Relaxed structures: I4/mmm TiAl3(112) on Pm-3m HoHg(110)

2 cells of TiAl3(112) on 3 of HoHg(110), with [11-1] along [1-10]; the film is strained by +2.4% and +1.7% in the plane and −0.4% along its normal. The learned potential PET-MAD placed the film on the substrate, for up to three pairs of terminations. DFT then relaxed up to 6 Å on each side of the interface, with the rest of the substrate held and the rest of the film rigid, and the same atoms of each slab alone.

The interface (36 Al, 15 Hg, 15 Ho and 12 Ti atoms), relaxed in r2SCAN+rVV10:
78
Lattice="0 5.176 0 -10.98 0 0 0 0 38.4" pbc="T T F"
Hg -9.155 2.58 6.974
Hg -5.495 2.58 6.974
Hg -1.835 2.58 6.974
Ho -7.322 5.166 6.99
Ho -3.662 5.166 6.99
Ho -0.002 5.166 6.99
Ho -10.977 2.581 9.627
Ho -7.317 2.581 9.627
Ho -3.657 2.581 9.627
Hg -9.152 5.172 9.6
Hg -5.492 5.172 9.6
Hg -1.832 5.172 9.6
Ho -7.32 0 12.258
Ho -3.66 0 12.258
Ho 0 0 12.258
Hg -9.15 2.588 12.258
Hg -5.49 2.588 12.258
Hg -1.83 2.588 12.258
Hg -9.178 0 14.773
Hg -5.462 0.001 14.772
Ho -7.318 2.583 14.798
Hg -1.829 5.173 14.779
Ho -3.652 2.596 14.9
Ho -0.003 2.595 14.903
Ho -7.323 0.005 17.276
Ho -10.94 0.059 17.425
Ho -3.713 0.063 17.422
Hg -9.079 2.607 17.454
Hg -5.563 2.609 17.455
Hg -1.838 2.559 17.568
Al -8.74 1.006 19.893
Al -5.873 1.006 19.889
Al -7.305 3.628 19.887
Al -1.815 3.903 19.933
Ti -10.057 3.595 19.988
Ti -4.554 3.592 19.986
Al -3.171 1.168 20.104
Al -0.456 1.167 20.113
Ti -7.305 2.16 22.185
Ti -1.815 2.21 22.236
Al -8.675 4.758 22.224
Al -5.936 4.757 22.223
Al -10.035 2.186 22.269
Al -4.574 2.185 22.267
Al -3.201 4.75 22.283
Al -0.43 4.75 22.286
Ti -10.05 0.692 24.515
Al -7.308 0.695 24.515
Ti -4.56 0.692 24.515
Al -1.818 0.695 24.515
Al -8.668 3.282 24.517
Al -5.937 3.28 24.516
Al -3.178 3.282 24.517
Al -0.447 3.28 24.516
Al -8.682 1.805 26.788
Al -5.923 1.807 26.789
Al -3.192 1.805 26.788
Al -0.433 1.807 26.789
Al -10.053 4.396 26.786
Ti -7.305 4.393 26.787
Al -4.563 4.396 26.786
Ti -1.815 4.393 26.787
Al -7.302 2.928 29.01
Al -1.812 2.928 29.01
Al -8.665 0.324 29.052
Al -5.939 0.324 29.054
Al -3.175 0.324 29.052
Al -0.449 0.324 29.054
Ti -10.046 2.899 29.104
Ti -4.556 2.899 29.104
Ti -7.302 1.472 31.251
Ti -1.812 1.472 31.251
Al -8.63 3.987 31.305
Al -5.973 3.985 31.307
Al -3.14 3.987 31.305
Al -0.482 3.985 31.307
Al -10.043 1.222 31.351
Al -4.553 1.222 31.351

The strained slab of I4/mmm TiAl3(112) alone (36 Al and 12 Ti atoms), relaxed in r2SCAN+rVV10:
48
Lattice="0 5.176 0 -10.98 0 0 0 0 25.6" pbc="T T F"
Al -8.732 1.089 7.131
Al -5.874 1.09 7.131
Al -3.242 1.089 7.131
Al -0.384 1.09 7.131
Al -7.302 3.862 7.051
Al -1.812 3.862 7.051
Ti -10.047 3.631 7.216
Ti -4.557 3.631 7.216
Ti -7.303 2.193 9.326
Ti -1.813 2.193 9.326
Al -10.048 2.159 9.434
Al -4.558 2.159 9.434
Al -8.688 4.767 9.396
Al -5.919 4.767 9.397
Al -3.198 4.767 9.396
Al -0.429 4.767 9.397
Ti -10.048 0.692 11.664
Al -7.307 0.696 11.664
Ti -4.558 0.692 11.664
Al -1.817 0.696 11.664
Al -8.667 3.283 11.666
Al -5.935 3.281 11.665
Al -3.177 3.283 11.666
Al -0.445 3.281 11.665
Al -8.68 1.806 13.936
Al -5.922 1.808 13.938
Al -3.19 1.806 13.936
Al -0.432 1.808 13.938
Al -10.052 4.397 13.935
Ti -7.303 4.393 13.935
Al -4.562 4.397 13.935
Ti -1.813 4.393 13.935
Al -8.664 0.325 16.201
Al -5.937 0.324 16.203
Al -3.174 0.325 16.201
Al -0.447 0.324 16.203
Al -7.301 2.929 16.159
Al -1.811 2.929 16.159
Ti -10.044 2.899 16.253
Ti -4.554 2.899 16.253
Ti -7.3 1.473 18.4
Ti -1.81 1.473 18.4
Al -10.042 1.222 18.5
Al -4.552 1.222 18.5
Al -8.628 3.987 18.454
Al -5.971 3.985 18.456
Al -3.138 3.987 18.454
Al -0.481 3.985 18.456
